Relaxed crystal structures

MgTi3O7 (P-1), relaxed in r2SCAN:
{"group": "P-1", "cell": {"a": 5.585, "b": 7.081, "c": 6.87, "alpha": 63.93, "beta": 104.73, "gamma": 108.52}, "sites": [["Ti", "2i", 0.2332, 0.0964, 0.1345], ["Ti", "2i", 0.2025, 0.5899, 0.1315], ["Mg", "2i", 0.6963, 0.2437, 0.4085], ["Ti", "2i", 0.6929, 0.7491, 0.3997], ["O", "2i", 0.101, 0.8494, 0.0332], ["O", "2i", 0.5824, 0.7354, 0.1153], ["O", "2i", 0.8627, 0.4241, 0.1464], ["O", "2i", 0.3212, 0.2932, 0.2782], ["O", "2i", 0.5115, 0.9744, 0.3202], ["O", "2i", 0.0183, 0.8797, 0.3815], ["O", "2i", 0.2841, 0.5507, 0.4403]]}

Al3TaO7 (P-1), relaxed in r2SCAN:
{"group": "P-1", "cell": {"a": 5.422, "b": 6.916, "c": 6.608, "alpha": 64.16, "beta": 103.27, "gamma": 107.85}, "sites": [["Al", "2i", 0.2161, 0.0743, 0.1468], ["Ta", "2i", 0.2384, 0.6026, 0.1348], ["Al", "2i", 0.6776, 0.2267, 0.4154], ["Al", "2i", 0.7151, 0.7627, 0.4011], ["O", "2i", 0.0973, 0.8527, 0.0234], ["O", "2i", 0.5983, 0.7487, 0.1131], ["O", "2i", 0.8512, 0.4143, 0.164], ["O", "2i", 0.3357, 0.2946, 0.2799], ["O", "2i", 0.5264, 0.9763, 0.3277], ["O", "2i", 0.0502, 0.8751, 0.3982], ["O", "2i", 0.2823, 0.5502, 0.4573]]}
